Relaxed structures: Pm-3n Nb3Ge(110) on P63/mcm Y5Ge3(10-10)

3 cells of Nb3Ge(110) on 2 of Y5Ge3(10-10), with [1-11] along [1-210]; the film is strained by +2.0% and −4.7% in the plane and +1.4% along its normal. The learned potential PET-MAD placed the film on the substrate, for up to three pairs of terminations. DFT then relaxed up to 6 Å on each side of the interface, with the rest of the substrate held and the rest of the film rigid, and the same atoms of each slab alone.

The interface (48 Ge, 72 Nb and 40 Y atoms), relaxed in r2SCAN+rVV10:
160
Lattice="0 8.4734 0 -12.8308 0 0 0 0 40.96" pbc="T T F"
Ge -8.011 2.413 6.501
Ge -1.596 2.413 6.501
Ge -11.214 6.055 6.503
Ge -4.799 6.055 6.503
Y -9.625 0.006 6.901
Y -3.209 0.006 6.901
Y -6.416 8.466 6.902
Y -0.001 8.466 6.902
Y -11.247 3.263 7.326
Y -4.832 3.263 7.326
Y -8.04 5.208 7.326
Y -1.625 5.208 7.326
Ge -11.228 0.961 9.293
Ge -4.812 0.961 9.293
Y -8.024 2.175 9.314
Y -1.609 2.175 9.314
Y -11.232 6.294 9.314
Y -4.817 6.294 9.314
Ge -8.023 7.51 9.292
Ge -1.608 7.51 9.292
Y -11.232 3.218 11.068
Y -4.816 3.218 11.068
Y -8.021 5.255 11.066
Y -1.605 5.255 11.066
Y -9.623 0 11.736
Y -6.415 0 11.736
Y -3.208 0 11.736
Y 0 0 11.736
Ge -8.019 2.57 12.177
Ge -1.604 2.57 12.177
Ge -11.227 5.903 12.177
Ge -4.811 5.903 12.177
Ge -11.227 1.667 13.742
Ge -4.811 1.667 13.742
Ge -8.019 6.807 13.742
Ge -1.604 6.807 13.742
Y -9.623 4.237 14.182
Y -6.415 4.237 14.182
Y -3.208 4.237 14.182
Y 0 4.237 14.182
Y -1.613 1.013 14.838
Y -4.758 7.456 14.842
Y -8.052 1.034 14.862
Y -11.281 7.435 14.86
Ge -1.455 3.336 16.539
Ge -4.756 5.172 16.518
Y -11.229 2.115 16.597
Ge -8.072 3.32 16.573
Ge -11.316 5.116 16.604
Y -7.903 6.512 16.581
Y -4.949 1.927 16.662
Y -1.592 6.392 16.846
Y -1.523 1.005 18.322
Y -10.98 7.349 18.435
Y -3.233 3.896 18.713
Y -6.36 4.306 18.743
Y -4.819 7.339 18.704
Y -8.41 1.199 18.755
Y -9.517 4.501 19.075
Ge -11.592 1.51 19.287
Y -0.105 4.142 19.295
Ge -7.796 6.838 19.418
Ge -4.983 1.936 19.924
Ge -0.52 7.466 20.095
Nb -2.968 0.24 20.923
Nb -2.558 5.824 20.858
Nb -6.528 0.053 21.096
Nb -7.383 2.997 21.131
Nb -10.55 2.752 21.196
Nb -11.466 5.79 21.153
Nb -11.196 0.051 21.838
Nb -0.477 1.466 21.776
Nb -2.568 2.924 21.809
Nb -4.782 4.25 21.834
Nb -6.899 5.692 21.823
Nb -9.098 7.115 21.86
Nb -8.4 1.453 22.744
Nb -12.751 4.336 22.728
Nb -1.032 7.027 22.715
Nb -4.217 7.186 22.66
Nb -5.21 1.437 22.762
Nb -9.564 4.275 22.82
Ge -2.579 0.758 23.687
Ge -2.662 4.999 23.695
Ge -11.197 2.172 23.793
Ge -6.854 3.596 23.774
Ge -11.162 6.442 23.804
Ge -6.892 7.788 23.755
Nb -12.818 0.062 24.581
Nb -9.527 0.064 24.613
Nb -4.227 2.888 24.607
Nb -0.993 2.892 24.568
Nb -8.518 5.704 24.621
Nb -5.248 5.714 24.597
Nb -4.729 0.053 25.496
Nb -9.01 2.879 25.534
Nb -0.491 5.697 25.485
Nb -2.61 7.118 25.543
Nb -6.873 1.459 25.585
Nb -11.175 4.292 25.615
Nb -11.677 1.465 26.444
Nb -2.09 1.465 26.445
Nb -6.367 4.289 26.445
Nb -3.123 4.29 26.444
Nb -10.644 7.114 26.445
Nb -7.4 7.114 26.444
Ge -9.022 0.759 27.371
Ge -4.743 2.17 27.373
Ge -0.468 3.583 27.371
Ge -9.02 4.995 27.373
Ge -4.745 6.408 27.371
Ge -0.466 7.819 27.373
Nb -6.367 0.055 28.301
Nb -3.124 0.051 28.302
Nb -10.643 2.88 28.301
Nb -7.401 2.875 28.302
Nb -11.678 5.7 28.302
Nb -2.09 5.704 28.301
Nb -11.162 0.054 29.191
Nb -0.469 1.466 29.232
Nb -2.608 2.879 29.191
Nb -4.746 4.29 29.232
Nb -6.885 5.703 29.191
Nb -9.023 7.115 29.232
Nb -8.51 1.467 30.139
Nb -5.258 1.467 30.139
Nb -12.787 4.291 30.139
Nb -9.535 4.291 30.139
Nb -4.233 7.115 30.139
Nb -0.981 7.116 30.139
Ge -2.62 0.747 31.029
Ge -11.148 2.186 31.033
Ge -6.897 3.571 31.029
Ge -2.594 5.011 31.033
Ge -11.174 6.396 31.029
Ge -6.871 7.835 31.033
Nb -12.718 0.133 31.963
Nb -1.048 2.804 31.961
Nb -4.164 2.958 31.963
Nb -5.325 5.628 31.961
Nb -8.441 5.782 31.963
Nb -9.602 8.453 31.961
Nb -4.744 0.054 32.839
Nb -9.02 2.879 32.839
Nb -0.467 5.703 32.839
Nb -6.881 1.47 32.892
Nb -11.158 4.294 32.892
Nb -2.604 7.119 32.892
Nb -2.152 1.377 33.87
Nb -11.613 1.563 33.876
Nb -6.428 4.201 33.87
Nb -3.059 4.388 33.876
Nb -10.705 7.026 33.87
Nb -7.336 7.212 33.876
Ge -9.066 0.739 34.485
Ge -4.7 2.193 34.489
Ge -0.512 3.563 34.485
Ge -8.977 5.018 34.489
Ge -4.789 6.388 34.485
Ge -0.423 7.842 34.489

The strained slab of Pm-3n Nb3Ge(110) alone (24 Ge and 72 Nb atoms), relaxed in r2SCAN+rVV10:
96
Lattice="0 8.4734 0 -12.8308 0 0 0 0 26.88" pbc="T T F"
Nb -2.994 0.231 6.726
Nb -10.769 2.724 6.728
Nb -7.269 3.056 6.726
Nb -2.218 5.552 6.727
Nb -11.551 5.884 6.727
Nb -6.491 8.373 6.727
Nb -0.465 1.477 7.649
Nb -4.741 4.303 7.65
Nb -9.017 7.127 7.649
Nb -11.157 0.065 7.654
Nb -2.603 2.89 7.654
Nb -6.88 5.714 7.654
Nb -5.304 1.439 8.282
Nb -8.459 1.518 8.282
Nb -12.734 4.341 8.281
Nb -9.579 4.263 8.282
Nb -1.025 7.086 8.283
Nb -4.181 7.167 8.283
Ge -2.611 0.751 9.4
Ge -11.15 2.204 9.401
Ge -6.888 3.576 9.4
Ge -2.596 5.028 9.4
Ge -11.165 6.401 9.401
Ge -6.873 7.853 9.4
Nb -9.539 0.05 10.269
Nb -12.776 0.081 10.27
Nb -4.222 2.905 10.269
Nb -0.985 2.875 10.269
Nb -8.499 5.729 10.269
Nb -5.262 5.699 10.269
Nb -4.742 0.066 11.137
Nb -9.019 2.89 11.137
Nb -0.465 5.715 11.137
Nb -6.881 1.478 11.205
Nb -11.158 4.302 11.205
Nb -2.604 7.127 11.205
Nb -11.674 1.478 12.098
Nb -2.087 1.477 12.099
Nb -6.364 4.302 12.099
Nb -3.12 4.302 12.098
Nb -10.641 7.126 12.099
Nb -7.397 7.127 12.098
Ge -9.02 0.771 13.025
Ge -4.74 2.183 13.027
Ge -0.466 3.596 13.025
Ge -9.018 5.007 13.027
Ge -4.743 6.42 13.025
Ge -0.464 7.832 13.027
Nb -6.364 0.068 13.955
Nb -3.121 0.064 13.955
Nb -10.641 2.892 13.955
Nb -7.398 2.888 13.955
Nb -11.675 5.712 13.955
Nb -2.087 5.717 13.955
Nb -11.159 0.067 14.844
Nb -2.606 2.892 14.844
Nb -6.883 5.716 14.844
Nb -0.466 1.478 14.886
Nb -4.743 4.303 14.886
Nb -9.02 7.128 14.886
Nb -8.508 1.479 15.792
Nb -5.255 1.479 15.792
Nb -12.784 4.304 15.792
Nb -9.532 4.304 15.792
Nb -4.231 7.128 15.792
Nb -0.978 7.128 15.792
Ge -2.618 0.759 16.683
Ge -11.146 2.199 16.687
Ge -6.894 3.584 16.683
Ge -2.592 5.023 16.687
Ge -11.171 6.408 16.683
Ge -6.869 7.848 16.687
Nb -12.715 0.146 17.617
Nb -1.046 2.816 17.614
Nb -4.161 2.97 17.617
Nb -5.322 5.641 17.614
Nb -8.438 5.795 17.617
Nb -9.599 8.465 17.614
Nb -4.741 0.067 18.493
Nb -6.878 1.482 18.546
Nb -9.018 2.891 18.493
Nb -11.155 4.307 18.546
Nb -0.464 5.716 18.493
Nb -2.601 7.131 18.546
Nb -2.149 1.389 19.524
Nb -11.611 1.576 19.529
Nb -6.426 4.214 19.524
Nb -3.057 4.4 19.529
Nb -10.703 7.038 19.524
Nb -7.334 7.225 19.529
Ge -9.063 0.751 20.139
Ge -4.697 2.206 20.143
Ge -0.509 3.576 20.139
Ge -8.974 5.03 20.143
Ge -4.786 6.4 20.139
Ge -0.42 7.855 20.143

The interface (48 Ge, 72 Nb and 40 Y atoms), relaxed in r2SCAN+rVV10:
160
Lattice="0 8.4734 0 -12.8308 0 0 0 0 43.2" pbc="T T F"
Ge -8.011 2.413 7.397
Ge -1.596 2.413 7.397
Ge -11.214 6.055 7.399
Ge -4.799 6.055 7.399
Y -9.625 0.006 7.797
Y -3.209 0.006 7.797
Y -6.416 8.466 7.798
Y -0.001 8.466 7.798
Y -11.247 3.263 8.222
Y -4.832 3.263 8.222
Y -8.04 5.208 8.222
Y -1.625 5.208 8.222
Ge -11.228 0.961 10.189
Ge -4.812 0.961 10.189
Y -8.024 2.175 10.21
Y -1.609 2.175 10.21
Y -11.232 6.294 10.21
Y -4.817 6.294 10.21
Ge -8.023 7.51 10.188
Ge -1.608 7.51 10.188
Y -11.232 3.218 11.964
Y -4.816 3.218 11.964
Y -8.021 5.255 11.962
Y -1.605 5.255 11.962
Y -9.623 0 12.632
Y -6.415 0 12.632
Y -3.208 0 12.632
Y 0 0 12.632
Ge -8.019 2.57 13.073
Ge -1.604 2.57 13.073
Ge -11.227 5.903 13.073
Ge -4.811 5.903 13.073
Ge -11.227 1.667 14.638
Ge -4.811 1.667 14.638
Ge -8.019 6.807 14.638
Ge -1.604 6.807 14.638
Y -9.623 4.237 15.078
Y -6.415 4.237 15.078
Y -3.208 4.237 15.078
Y 0 4.237 15.078
Y -11.283 7.451 15.741
Y -7.998 1.042 15.797
Y -1.575 1.048 15.756
Y -4.789 7.457 15.785
Y -8.155 6.402 17.373
Ge -8.254 3.301 17.502
Ge -1.631 3.328 17.538
Ge -11.165 5.141 17.476
Ge -4.713 5.173 17.506
Y -1.65 6.418 17.487
Y -4.634 2.004 17.604
Y -11.162 2.121 17.552
Y -1.43 0.922 19.309
Y -11.207 7.44 19.288
Y -6.451 4.119 19.501
Y -5.234 7.46 19.678
Y -8.211 1.133 19.759
Y -12.786 4.322 19.883
Y -3.053 4.7 20.006
Ge -8.209 6.767 19.965
Ge -11.165 1.875 20.443
Y -9.637 4.287 20.39
Ge -1.198 6.828 21.245
Ge -5.588 1.294 21.417
Ge -1.466 2.502 21.64
Ge -5.412 5.368 21.727
Ge -9.805 8.004 21.73
Nb -3.064 0.265 22.135
Nb -12.482 0.439 22.242
Nb -7.285 3.205 22.39
Nb -3.929 3.259 22.36
Nb -11.567 5.99 22.351
Nb -7.89 6.14 22.413
Nb -11.957 3.241 23.091
Nb -9.796 1.849 23.156
Nb -1.261 4.639 23.245
Nb -7.677 0.434 23.283
Nb -3.346 6.097 23.264
Nb -5.492 7.523 23.367
Nb -1.821 1.72 24.138
Nb -5.004 1.852 24.129
Nb -9.256 4.667 24.069
Nb -0.732 7.493 24.067
Nb -6.039 4.574 24.234
Nb -10.367 7.382 24.202
Ge -11.953 1.117 25.027
Ge -7.703 2.52 25.121
Ge -3.362 3.924 25.09
Ge -11.997 5.315 25.096
Ge -7.671 6.757 25.136
Ge -3.396 8.181 25.127
Nb -10.332 3.232 25.93
Nb -9.329 0.428 25.979
Nb -6.062 0.428 25.996
Nb -0.749 3.223 25.982
Nb -5.005 6.072 26.007
Nb -1.761 6.055 25.971
Nb -1.25 0.401 26.863
Nb -3.394 1.808 26.945
Nb -5.526 3.217 26.897
Nb -9.832 6.038 26.885
Nb -11.962 7.459 26.949
Nb -7.69 4.635 26.953
Nb -11.444 1.797 27.83
Nb -8.2 1.798 27.829
Nb -12.477 4.622 27.829
Nb -2.89 4.622 27.83
Nb -7.167 7.446 27.83
Nb -3.923 7.447 27.829
Ge -5.545 1.091 28.756
Ge -1.266 2.503 28.758
Ge -9.822 3.916 28.756
Ge -5.543 5.327 28.758
Ge -1.268 6.74 28.756
Ge -9.82 8.152 28.758
Nb -12.478 0.383 29.686
Nb -2.89 0.388 29.686
Nb -7.167 3.212 29.686
Nb -3.924 3.208 29.686
Nb -11.443 6.036 29.686
Nb -8.201 6.032 29.686
Nb -7.685 0.388 30.549
Nb -11.962 3.213 30.549
Nb -3.408 6.037 30.549
Nb -9.825 1.798 30.596
Nb -1.271 4.622 30.596
Nb -5.548 7.447 30.596
Nb -5.028 1.811 31.515
Nb -1.766 1.817 31.538
Nb -9.305 4.636 31.515
Nb -6.043 4.642 31.538
Nb -10.32 7.466 31.538
Nb -0.751 7.46 31.515
Ge -11.972 1.089 32.364
Ge -7.689 2.495 32.377
Ge -3.419 3.914 32.364
Ge -11.966 5.32 32.377
Ge -7.696 6.738 32.364
Ge -3.412 8.144 32.377
Nb -6.122 0.326 33.309
Nb -10.399 3.15 33.309
Nb -1.845 5.975 33.309
Nb -9.249 0.433 33.476
Nb -0.695 3.257 33.476
Nb -4.972 6.082 33.476
Nb -1.283 0.404 34.199
Nb -3.471 1.781 34.196
Nb -5.56 3.229 34.199
Nb -7.748 4.606 34.196
Nb -9.837 6.053 34.199
Nb -12.025 7.43 34.196
Nb -11.413 1.709 35.086
Nb -2.859 4.534 35.086
Nb -7.136 7.358 35.086
Nb -8.052 1.957 35.173
Nb -12.329 4.781 35.173
Nb -3.775 7.606 35.173
Ge -5.58 1.04 35.847
Ge -9.857 3.864 35.847
Ge -1.303 6.689 35.847

The strained slab of Pm-3n Nb3Ge(110) alone (24 Ge and 72 Nb atoms), relaxed in r2SCAN+rVV10:
96
Lattice="0 8.4734 0 -12.8308 0 0 0 0 28" pbc="T T F"
Ge -1.278 2.501 6.841
Ge -5.555 5.326 6.84
Ge -9.832 8.15 6.84
Nb -12.29 0.611 7.547
Nb -3.736 3.435 7.547
Nb -8.012 6.26 7.546
Nb -2.817 0.354 7.637
Nb -7.099 3.183 7.636
Nb -11.37 6.003 7.637
Nb -7.749 0.406 8.539
Nb -12.026 3.231 8.539
Nb -3.472 6.055 8.539
Nb -9.849 1.87 8.555
Nb -1.295 4.695 8.554
Nb -5.572 7.519 8.554
Nb -4.973 1.886 9.267
Nb -9.248 4.711 9.266
Nb -0.695 7.535 9.266
Nb -1.821 1.768 9.414
Nb -6.097 4.592 9.414
Nb -10.375 7.417 9.414
Ge -11.962 1.11 10.335
Ge -3.408 3.934 10.335
Ge -7.685 6.759 10.335
Ge -7.685 2.534 10.358
Ge -11.962 5.358 10.358
Ge -3.408 8.183 10.358
Nb -9.308 0.436 11.237
Nb -6.051 0.413 11.201
Nb -10.328 3.237 11.201
Nb -0.754 3.26 11.237
Nb -5.031 6.085 11.237
Nb -1.774 6.062 11.201
Nb -1.267 0.408 12.119
Nb -5.544 3.232 12.119
Nb -9.821 6.057 12.119
Nb -3.413 1.827 12.181
Nb -7.69 4.651 12.181
Nb -11.967 7.475 12.181
Nb -11.447 1.819 13.073
Nb -8.203 1.82 13.071
Nb -12.48 4.644 13.071
Nb -2.893 4.644 13.073
Nb -7.17 7.468 13.073
Nb -3.926 7.469 13.071
Ge -5.548 1.113 13.998
Ge -1.27 2.525 14.001
Ge -9.825 3.938 13.998
Ge -5.546 5.349 14.001
Ge -1.272 6.762 13.998
Ge -9.823 8.174 14.001
Nb -12.481 0.405 14.929
Nb -2.893 0.41 14.928
Nb -7.17 3.234 14.928
Nb -3.927 3.23 14.929
Nb -11.447 6.059 14.928
Nb -8.204 6.054 14.929
Nb -7.688 0.41 15.791
Nb -9.828 1.82 15.838
Nb -11.965 3.235 15.791
Nb -1.274 4.644 15.838
Nb -3.411 6.059 15.791
Nb -5.551 7.469 15.838
Nb -5.031 1.833 16.757
Nb -1.769 1.839 16.781
Nb -9.308 4.658 16.757
Nb -6.046 4.664 16.781
Nb -10.323 7.488 16.781
Nb -0.754 7.482 16.757
Ge -11.976 1.111 17.607
Ge -7.692 2.517 17.62
Ge -3.422 3.936 17.607
Ge -11.969 5.342 17.62
Ge -7.699 6.76 17.607
Ge -3.416 8.166 17.62
Nb -6.125 0.348 18.552
Nb -10.402 3.172 18.552
Nb -1.848 5.997 18.552
Nb -9.252 0.455 18.718
Nb -0.698 3.28 18.718
Nb -4.975 6.104 18.718
Nb -1.286 0.426 19.442
Nb -3.474 1.803 19.439
Nb -5.563 3.251 19.442
Nb -7.751 4.628 19.439
Nb -9.84 6.075 19.442
Nb -12.028 7.452 19.439
Nb -11.416 1.732 20.329
Nb -2.862 4.556 20.329
Nb -7.139 7.38 20.329
Nb -8.055 1.979 20.415
Nb -12.332 4.803 20.415
Nb -3.778 7.628 20.415
Ge -5.583 1.062 21.089
Ge -9.86 3.886 21.089
Ge -1.306 6.711 21.089

The interface (48 Ge, 72 Nb and 40 Y atoms), relaxed in r2SCAN+rVV10:
160
Lattice="0 8.4734 0 -12.8308 0 0 0 0 43.2" pbc="T T F"
Y -11.242 2.394 7.583
Y -4.827 2.394 7.583
Y -8.016 6.081 7.587
Y -1.6 6.081 7.587
Ge -8.021 3.244 7.791
Ge -1.605 3.244 7.791
Ge -11.227 5.221 7.796
Ge -4.812 5.221 7.796
Y -8.023 1.028 9.421
Y -1.608 1.028 9.421
Y -11.229 7.441 9.426
Y -4.814 7.441 9.426
Y -9.62 4.238 10.14
Y -6.414 4.231 10.144
Y -3.205 4.238 10.14
Y 0.001 4.231 10.144
Ge -11.219 1.65 10.436
Ge -4.803 1.65 10.436
Ge -8.015 6.821 10.438
Ge -1.6 6.821 10.438
Ge -8.018 2.555 12.114
Ge -1.603 2.555 12.114
Ge -11.224 5.917 12.115
Ge -4.809 5.917 12.115
Y -9.623 0 12.538
Y -6.415 0 12.538
Y -3.208 0 12.538
Y 0 0 12.538
Y -11.227 3.208 13.201
Y -4.811 3.208 13.201
Y -8.019 5.266 13.201
Y -1.604 5.266 13.201
Ge -11.227 0.904 14.984
Ge -4.811 0.904 14.984
Y -8.019 2.179 14.984
Y -1.604 2.179 14.984
Y -11.227 6.295 14.984
Y -4.811 6.295 14.984
Ge -8.019 7.57 14.984
Ge -1.604 7.57 14.984
Y -11.253 3.141 16.795
Y -4.748 3.258 16.803
Y -7.995 5.264 16.778
Y -1.511 5.283 16.798
Y -6.414 0.044 17.354
Y -3.238 0.007 17.36
Y -9.647 8.435 17.402
Y -0.037 0.015 17.721
Ge -7.992 2.561 17.82
Ge -1.657 2.599 17.837
Ge -11.297 5.82 17.822
Ge -4.823 5.96 17.859
Ge -4.939 1.84 19.378
Ge -8.036 6.744 19.384
Ge -11.107 1.379 19.64
Y -9.598 4.027 19.768
Y -12.707 3.868 20.013
Y -3.106 4.77 20.001
Y -6.485 4.285 20.111
Ge -1.227 7.022 20.27
Y -7.832 0.979 20.412
Y -5.203 7.635 20.411
Y -2.334 1.258 20.463
Y -10.972 7.042 20.497
Nb -0.017 0.487 21.969
Nb -4.524 2.818 22.05
Nb -8.439 6.126 22.054
Nb -9.99 1.177 22.166
Nb -1.301 3.516 22.335
Nb -4.888 5.853 22.321
Nb -8.876 3.494 22.929
Nb -0.383 6.118 22.891
Nb -2.589 7.43 22.884
Nb -11.136 4.715 23.054
Nb -4.732 0.387 23.247
Nb -6.892 1.868 23.24
Nb -10.621 7.608 23.747
Nb -2.087 1.856 23.815
Nb -7.382 7.561 23.761
Nb -11.812 1.932 23.906
Nb -3.23 4.576 23.949
Nb -6.363 4.717 23.881
Ge -0.452 8.233 24.81
Ge -9.066 1.197 24.889
Ge -0.437 4.073 24.936
Ge -9.033 5.49 24.865
Ge -4.77 2.572 24.962
Ge -4.747 6.788 24.973
Nb -2.067 6.143 25.734
Nb -11.666 6.185 25.715
Nb -6.402 0.442 25.773
Nb -3.099 0.452 25.762
Nb -10.649 3.334 25.77
Nb -7.422 3.334 25.778
Nb -11.171 0.482 26.642
Nb -2.601 3.289 26.65
Nb -0.474 1.894 26.728
Nb -4.736 4.691 26.739
Nb -6.915 6.115 26.65
Nb -9.054 7.546 26.709
Nb -8.509 1.881 27.601
Nb -5.265 1.882 27.599
Nb -12.786 4.706 27.601
Nb -9.542 4.707 27.599
Nb -4.232 7.53 27.601
Nb -0.989 7.531 27.599
Ge -2.611 1.175 28.526
Ge -11.162 2.587 28.529
Ge -6.888 4 28.526
Ge -2.609 5.411 28.529
Ge -11.165 6.824 28.526
Ge -6.886 8.236 28.529
Nb -12.786 0.472 29.456
Nb -9.543 0.468 29.457
Nb -4.232 3.296 29.456
Nb -0.99 3.292 29.457
Nb -8.509 6.121 29.456
Nb -5.266 6.117 29.457
Nb -4.751 0.471 30.346
Nb -9.028 3.296 30.346
Nb -0.474 6.12 30.346
Nb -6.888 1.883 30.387
Nb -11.165 4.707 30.387
Nb -2.611 7.532 30.387
Nb -11.677 1.884 31.294
Nb -2.099 1.883 31.294
Nb -6.376 4.708 31.294
Nb -3.123 4.708 31.294
Nb -10.653 7.532 31.294
Nb -7.4 7.533 31.294
Ge -9.04 1.164 32.184
Ge -4.737 2.603 32.189
Ge -0.486 3.988 32.184
Ge -9.014 5.427 32.189
Ge -4.763 6.813 32.184
Ge -0.46 8.252 32.189
Nb -3.191 0.396 33.116
Nb -6.306 0.55 33.119
Nb -7.468 3.22 33.116
Nb -10.583 3.374 33.119
Nb -11.745 6.045 33.116
Nb -2.029 6.199 33.119
Nb -11.163 0.471 33.994
Nb -0.469 1.886 34.048
Nb -2.609 3.296 33.994
Nb -4.746 4.711 34.048
Nb -6.886 6.12 33.994
Nb -9.023 7.535 34.048
Nb -8.571 1.794 35.026
Nb -5.202 1.98 35.031
Nb -0.017 4.618 35.026
Nb -9.479 4.804 35.031
Nb -4.294 7.442 35.026
Nb -0.925 7.629 35.031
Ge -2.654 1.156 35.64
Ge -11.119 2.61 35.645
Ge -6.931 3.98 35.64
Ge -2.565 5.434 35.645
Ge -11.208 6.805 35.64
Ge -6.842 8.259 35.645
